Relaxed structures from a DFT study of interstitial Na at the coherent twin boundary on (111) in GaSb (F-43m)

They can include metastable forms and reference structures, such as a clean host or a free molecule. Learned potentials proposed many of the starting structures, and made any amorphous part.

A guest at one site (Ga120NaSb120, charge +1), relaxed in r2SCAN:
241
Lattice="13.009 -7.5107 0 0 15.0215 0 0 0 35.4334" pbc="T T T"
Sb 10.765 -3.711 2.596
Sb 4.365 -0.016 2.607
Sb 8.672 0.006 2.626
Sb 13.007 -0.005 2.626
Sb 2.169 3.787 2.607
Sb 6.582 3.8 2.597
Sb 10.849 3.755 2.626
Sb 4.342 7.506 2.626
Sb 8.677 7.517 2.626
Sb 12.983 7.495 2.607
Sb 2.17 11.177 2.597
Sb 6.499 11.265 2.626
Ga 12.895 -4.94 3.472
Ga 6.524 -1.262 3.531
Ga 10.837 -1.227 3.531
Ga 8.699 2.497 3.531
Ga 12.993 2.487 3.531
Ga 4.453 2.571 3.472
Ga 10.826 6.249 3.53
Ga 2.17 6.28 3.531
Ga 6.512 6.284 3.531
Ga 4.357 9.998 3.531
Ga 8.65 10.007 3.531
Ga 2.17 13.636 3.472
Na 2.17 1.252 4.413
Sb 8.668 -5.003 6.18
Sb 12.98 -4.989 6.198
Sb 6.509 -1.253 6.18
Sb 10.836 -1.247 6.18
Sb 4.367 2.522 6.198
Sb 8.679 2.507 6.18
Sb 2.169 6.264 6.18
Sb 6.511 6.263 6.18
Sb 10.839 6.258 6.18
Sb 0.001 10.009 6.18
Sb 4.338 10.009 6.18
Sb 2.169 13.736 6.198
Ga 4.356 -2.516 7.082
Ga 8.675 -2.503 7.078
Ga 6.527 1.244 7.081
Ga 10.842 1.253 7.077
Ga -0.001 5.031 7.081
Ga 4.34 5.031 7.081
Ga 8.673 5.008 7.078
Ga 12.992 4.995 7.082
Ga 2.17 8.765 7.078
Ga 6.506 8.764 7.077
Ga 10.822 8.755 7.081
Ga 2.17 1.253 7.213
Sb 4.341 -2.506 9.748
Sb 8.673 -2.502 9.745
Sb 6.51 1.251 9.748
Sb 10.84 1.253 9.745
Sb -0.001 5.015 9.748
Sb 4.336 5.015 9.748
Sb 8.672 5.008 9.745
Sb 13.003 5.005 9.748
Sb 2.168 8.765 9.745
Sb 6.504 8.764 9.745
Sb 10.834 8.761 9.748
Sb 2.168 1.253 9.836
Ga 8.668 -5.004 10.637
Ga 6.506 -1.252 10.64
Ga 10.836 -1.248 10.637
Ga 8.675 2.506 10.637
Ga 13.007 2.501 10.637
Ga 2.167 6.264 10.64
Ga 6.507 6.263 10.637
Ga 10.837 6.259 10.64
Ga 4.336 10.011 10.637
Ga 12.983 -4.992 10.65
Ga 4.36 2.519 10.65
Ga 2.167 13.742 10.65
Sb 8.672 -5.005 13.285
Sb 13.004 -5.002 13.295
Sb 6.506 -1.25 13.286
Sb 10.84 -1.249 13.285
Sb 4.341 2.509 13.295
Sb 8.673 2.506 13.285
Sb 2.168 6.263 13.286
Sb 6.505 6.262 13.285
Sb 10.839 6.261 13.286
Sb -0.001 10.016 13.285
Sb 4.336 10.016 13.285
Sb 2.168 13.767 13.295
Ga 13.006 -7.51 14.169
Ga 6.503 -3.754 14.169
Ga 10.835 -3.75 14.173
Ga 4.338 0.001 14.169
Ga 8.672 0.003 14.169
Ga 13.007 0.002 14.169
Ga 2.167 3.76 14.169
Ga 6.509 3.76 14.173
Ga 10.84 3.756 14.169
Ga 4.336 7.513 14.169
Ga 8.671 7.514 14.169
Ga 2.167 11.262 14.173
Sb 6.503 -3.754 16.82
Sb 10.838 -3.752 16.823
Sb -0.001 0.002 16.82
Sb 4.335 0.002 16.82
Sb 8.672 0.002 16.82
Sb 13.008 0.002 16.82
Sb 2.167 3.758 16.82
Sb 6.505 3.758 16.823
Sb 10.84 3.757 16.82
Sb 4.336 7.513 16.82
Sb 8.671 7.513 16.82
Sb 2.167 11.266 16.823
Ga 10.839 -6.257 17.702
Ga 4.335 -2.502 17.702
Ga 8.67 -2.501 17.703
Ga 13.007 -2.501 17.702
Ga 2.167 1.254 17.701
Ga 6.503 1.254 17.702
Ga 10.839 1.254 17.702
Ga 4.335 5.009 17.702
Ga 8.673 5.01 17.703
Ga 13.007 5.008 17.702
Ga 2.167 8.763 17.703
Ga 6.503 8.764 17.702
Sb 10.84 -6.258 20.354
Sb 4.335 -2.502 20.354
Sb 8.671 -2.502 20.355
Sb 2.167 1.253 20.354
Sb 6.503 1.253 20.354
Sb 10.84 1.253 20.354
Sb -0.001 5.009 20.354
Sb 4.335 5.009 20.354
Sb 8.672 5.009 20.355
Sb 13.008 5.009 20.354
Sb 2.167 8.763 20.355
Sb 6.503 8.764 20.354
Ga 8.671 -5.006 21.234
Ga 13.007 -5.006 21.234
Ga 2.166 -1.251 21.234
Ga 6.502 -1.25 21.235
Ga 10.839 -1.251 21.234
Ga 4.335 2.505 21.234
Ga 8.671 2.505 21.234
Ga 13.007 2.505 21.234
Ga 2.166 6.26 21.235
Ga 6.503 6.26 21.234
Ga 10.839 6.26 21.235
Ga 4.334 10.015 21.234
Sb 8.672 -5.006 23.886
Sb 2.168 -1.251 23.885
Sb 6.504 -1.251 23.886
Sb 10.84 -1.251 23.886
Sb -0.001 2.504 23.885
Sb 4.336 2.504 23.885
Sb 8.672 2.504 23.886
Sb 2.168 6.259 23.886
Sb 6.504 6.26 23.886
Sb 10.84 6.26 23.886
Sb 0 10.015 23.886
Sb 4.336 10.015 23.886
Ga 6.503 -3.755 24.77
Ga 10.84 -3.755 24.77
Ga -0.001 0.001 24.769
Ga 4.335 0.001 24.769
Ga 8.672 0 24.77
Ga 13.008 0 24.77
Ga 2.167 3.755 24.769
Ga 6.503 3.756 24.77
Ga 10.84 3.755 24.77
Ga 4.335 7.511 24.77
Ga 8.671 7.511 24.77
Ga 2.167 11.266 24.77
Sb 6.505 -3.756 27.442
Sb 10.842 -3.755 27.443
Sb 0.002 0 27.441
Sb 4.336 0 27.441
Sb 8.674 0 27.442
Sb 2.169 3.754 27.441
Sb 6.506 3.756 27.443
Sb 10.842 3.755 27.442
Sb 0.001 7.511 27.442
Sb 4.338 7.511 27.442
Sb 8.674 7.511 27.442
Sb 2.169 11.266 27.443
Ga 8.674 -5.007 28.325
Ga 2.17 -1.252 28.325
Ga 6.505 -1.251 28.322
Ga 10.842 -1.251 28.325
Ga 0.002 2.504 28.325
Ga 4.338 2.504 28.325
Ga 8.675 2.504 28.325
Ga 2.17 6.258 28.322
Ga 6.507 6.26 28.325
Ga 10.843 6.26 28.322
Ga 0.001 10.014 28.325
Ga 4.338 10.014 28.325
Sb 8.672 -5.007 30.978
Sb 2.169 -1.253 30.978
Sb 6.503 -1.251 30.974
Sb 10.84 -1.252 30.978
Sb 0 2.503 30.978
Sb 4.338 2.503 30.978
Sb 8.675 2.503 30.978
Sb 2.169 6.256 30.974
Sb 6.507 6.259 30.978
Sb 10.844 6.259 30.974
Sb 0.001 10.012 30.978
Sb 4.338 10.012 30.978
Ga 10.841 -6.259 31.854
Ga 4.338 -2.506 31.854
Ga 8.671 -2.502 31.852
Ga 2.17 1.251 31.853
Ga 6.507 1.252 31.854
Ga 10.843 1.251 31.859
Ga 0.001 5.007 31.854
Ga 4.339 5.007 31.854
Ga 8.678 5.009 31.852
Ga 2.17 8.758 31.852
Ga 6.506 8.762 31.859
Ga 0.001 12.516 31.854
Sb 8.666 -2.499 34.508
Sb 6.511 1.25 34.512
Sb 2.17 1.251 34.512
Sb 10.842 1.251 34.517
Sb 0 5.011 34.512
Sb 4.339 5.012 34.512
Sb 8.683 5.011 34.509
Sb 13.007 5.003 34.512
Sb 2.17 8.752 34.508
Sb 6.506 8.762 34.517
Sb 10.837 8.761 34.512
Sb 4.341 12.513 34.512
Ga 6.508 -3.758 35.402
Ga 10.836 -3.752 35.371
Ga 0 -0.001 35.38
Ga 4.34 -0.001 35.38
Ga 8.678 0 35.402
Ga 2.17 3.757 35.379
Ga 6.513 3.759 35.371
Ga 10.842 3.752 35.402
Ga 0 7.512 35.402
Ga 4.34 7.513 35.402
Ga 8.672 7.511 35.402
Ga 2.17 11.258 35.371

A guest at one site (Ga120NaSb120, charge +1), relaxed in r2SCAN:
241
Lattice="13.009 -7.5107 0 0 15.0215 0 0 0 35.4334" pbc="T T T"
Sb 13.004 -7.507 2.631
Sb 6.5 -3.753 2.631
Sb 10.836 -3.752 2.629
Sb 4.332 0.003 2.634
Sb 8.669 0.003 2.631
Sb 13.005 0.003 2.624
Sb 2.163 3.759 2.631
Sb 6.501 3.759 2.631
Sb 10.837 3.759 2.629
Sb 4.332 7.513 2.629
Sb 8.668 7.514 2.624
Sb 2.164 11.268 2.631
Ga 8.669 -5.006 3.505
Ga 13.004 -5.003 3.508
Ga 2.163 -1.249 3.509
Ga 6.502 -1.249 3.509
Ga 10.839 -1.248 3.505
Ga 4.332 2.509 3.509
Ga 8.67 2.508 3.509
Ga 13.005 2.504 3.505
Ga 2.162 6.264 3.505
Ga 6.503 6.264 3.505
Ga 10.834 6.263 3.505
Ga 4.333 10.016 3.508
Sb 13 -5.002 6.165
Sb 6.502 -1.25 6.167
Sb 10.843 -1.246 6.161
Sb 4.332 2.508 6.167
Sb 8.673 2.509 6.165
Sb 13.004 2.499 6.161
Sb 2.158 6.266 6.161
Sb 6.506 6.266 6.161
Sb 10.83 6.264 6.161
Sb 4.332 10.012 6.165
Sb 8.67 10.01 6.161
Sb 2.162 13.771 6.167
Ga 8.677 -2.505 7.027
Ga 2.161 1.257 7.038
Ga 6.505 1.257 7.038
Ga 4.333 5.02 7.027
Ga 12.997 5.005 7.027
Ga 4.333 12.516 7.038
Ga 10.838 -6.257 7.055
Ga 13.007 -2.5 7.055
Ga 10.837 1.253 7.055
Ga 8.668 5.011 7.055
Ga 2.164 8.767 7.055
Ga 6.502 8.767 7.055
Sb 8.744 -2.545 9.703
Sb 10.833 1.248 9.731
Sb 2.135 1.271 9.716
Sb 6.526 1.271 9.716
Sb 0.001 5.011 9.731
Sb 8.661 5.011 9.731
Sb 12.927 4.966 9.703
Sb 4.331 5.099 9.703
Sb 2.158 8.77 9.731
Sb 6.503 8.77 9.731
Sb 10.837 8.759 9.731
Sb 4.331 12.489 9.716
Ga 12.984 -4.994 10.639
Ga 6.616 -1.318 10.586
Ga 10.859 -1.242 10.641
Ga 8.685 2.517 10.639
Ga 12.997 2.481 10.641
Ga 4.33 2.642 10.586
Ga 2.143 6.279 10.641
Ga 6.517 6.279 10.641
Ga 10.81 6.269 10.641
Ga 4.33 9.995 10.639
Ga 8.672 9.992 10.641
Ga 2.045 13.704 10.586
Na 4.331 0.003 11.513
Sb 8.673 -5.008 13.289
Sb 13 -5.001 13.287
Sb 6.53 -1.266 13.309
Sb 10.842 -1.251 13.289
Sb 4.332 2.541 13.309
Sb 8.673 2.509 13.287
Sb 13 2.503 13.289
Sb 2.163 6.268 13.289
Sb 6.501 6.268 13.289
Sb 10.831 6.259 13.289
Sb 4.332 10.012 13.287
Sb 2.134 13.755 13.309
Ga 10.834 -3.751 14.181
Ga 8.689 0.013 14.185
Ga 13.004 0.003 14.182
Ga 2.143 3.771 14.185
Ga 6.519 3.771 14.185
Ga 10.838 3.759 14.181
Ga 4.331 7.511 14.181
Ga 8.668 7.513 14.182
Ga 12.983 7.524 14.185
Ga 2.162 11.245 14.185
Ga 6.501 11.245 14.185
Ga 4.332 0.003 14.314
Sb 10.836 -3.753 16.831
Sb 8.674 0.002 16.835
Sb 13.004 0.003 16.832
Sb 2.162 3.764 16.835
Sb 6.502 3.764 16.835
Sb 10.836 3.758 16.831
Sb 4.332 7.514 16.831
Sb 8.668 7.514 16.832
Sb 12.998 7.512 16.835
Sb 2.159 11.264 16.835
Sb 6.504 11.264 16.835
Sb 4.332 0.003 16.924
Ga 10.831 -6.254 17.721
Ga 8.67 -2.502 17.721
Ga 13 -2.498 17.721
Ga 2.138 1.269 17.734
Ga 6.524 1.269 17.734
Ga 10.84 1.257 17.721
Ga 4.331 5.013 17.721
Ga 8.671 5.012 17.721
Ga 13.001 5.008 17.721
Ga 2.163 8.76 17.721
Ga 6.499 8.761 17.721
Ga 4.331 12.492 17.734
Sb 10.835 -6.255 20.371
Sb 8.669 -2.501 20.371
Sb 13.003 -2.5 20.371
Sb 2.158 1.258 20.382
Sb 6.505 1.258 20.382
Sb 10.837 1.255 20.371
Sb 4.332 5.011 20.371
Sb 8.669 5.011 20.371
Sb 13.003 5.01 20.371
Sb 2.163 8.764 20.371
Sb 6.5 8.764 20.371
Sb 4.331 12.515 20.382
Ga 8.666 -5.005 21.254
Ga 12.998 -5.001 21.26
Ga 6.501 -1.25 21.255
Ga 10.835 -1.248 21.254
Ga 4.331 2.509 21.255
Ga 8.673 2.51 21.26
Ga 13.004 2.506 21.254
Ga 2.162 6.261 21.254
Ga 6.5 6.261 21.254
Ga 10.835 6.263 21.254
Ga 4.331 10.011 21.26
Ga 2.161 13.771 21.255
Sb 8.667 -5.004 23.904
Sb 13.002 -5.003 23.907
Sb 2.163 -1.249 23.904
Sb 6.5 -1.249 23.904
Sb 10.836 -1.249 23.904
Sb 4.331 2.507 23.904
Sb 8.67 2.508 23.907
Sb 13.004 2.507 23.904
Sb 2.163 6.262 23.904
Sb 6.5 6.262 23.904
Sb 10.836 6.262 23.904
Sb 4.331 10.015 23.907
Ga 13.003 -7.508 24.791
Ga 6.499 -3.753 24.791
Ga 10.834 -3.752 24.792
Ga 4.331 0.003 24.79
Ga 8.668 0.003 24.791
Ga 13.003 0.003 24.79
Ga 2.162 3.758 24.791
Ga 6.499 3.758 24.791
Ga 10.837 3.759 24.792
Ga 4.331 7.511 24.792
Ga 8.667 7.513 24.79
Ga 2.162 11.268 24.791
Sb 13.005 -7.508 27.46
Sb 6.501 -3.752 27.46
Sb 10.836 -3.752 27.461
Sb 4.332 0.003 27.459
Sb 8.669 0.003 27.46
Sb 13.005 0.003 27.459
Sb 2.164 3.759 27.46
Sb 6.5 3.759 27.46
Sb 10.837 3.759 27.461
Sb 4.332 7.514 27.461
Sb 8.669 7.514 27.459
Sb 2.164 11.27 27.46
Ga 8.669 -5.004 28.345
Ga 13.006 -5.003 28.344
Ga 2.165 -1.248 28.344
Ga 6.501 -1.248 28.344
Ga 10.837 -1.248 28.345
Ga 4.333 2.507 28.344
Ga 8.669 2.507 28.344
Ga 13.006 2.507 28.345
Ga 2.164 6.263 28.345
Ga 6.501 6.263 28.345
Ga 10.837 6.263 28.345
Ga 4.333 10.018 28.344
Sb 8.668 -5.004 30.995
Sb 13.005 -5.004 30.994
Sb 2.164 -1.249 30.995
Sb 6.5 -1.249 30.995
Sb 10.836 -1.249 30.995
Sb 4.332 2.506 30.995
Sb 8.667 2.506 30.994
Sb 13.004 2.507 30.995
Sb 2.163 6.262 30.995
Sb 6.5 6.262 30.995
Sb 10.836 6.262 30.995
Sb 4.332 10.018 30.994
Ga 10.837 -6.255 31.873
Ga 4.332 -2.5 31.874
Ga 8.668 -2.5 31.874
Ga 13.005 -2.501 31.873
Ga 2.164 1.255 31.874
Ga 6.5 1.255 31.874
Ga 10.836 1.255 31.873
Ga 4.332 5.01 31.874
Ga 8.668 5.01 31.873
Ga 13.005 5.011 31.874
Ga 2.164 8.766 31.873
Ga 6.5 8.766 31.873
Sb 10.837 -6.256 34.527
Sb 4.332 -2.5 34.529
Sb 8.668 -2.5 34.529
Sb 13.005 -2.501 34.527
Sb 2.164 1.255 34.529
Sb 6.5 1.255 34.529
Sb 10.835 1.255 34.527
Sb 4.332 5.01 34.529
Sb 8.668 5.009 34.527
Sb 13.005 5.01 34.529
Sb 2.164 8.766 34.527
Sb 6.499 8.766 34.527
Ga 13.005 -7.507 35.408
Ga 6.501 -3.752 35.408
Ga 10.837 -3.752 35.407
Ga 4.332 0.003 35.409
Ga 8.669 0.003 35.408
Ga 13.005 0.003 35.403
Ga 2.164 3.759 35.408
Ga 6.5 3.759 35.408
Ga 10.837 3.759 35.407
Ga 4.332 7.514 35.407
Ga 8.669 7.514 35.403
Ga 2.164 11.27 35.408
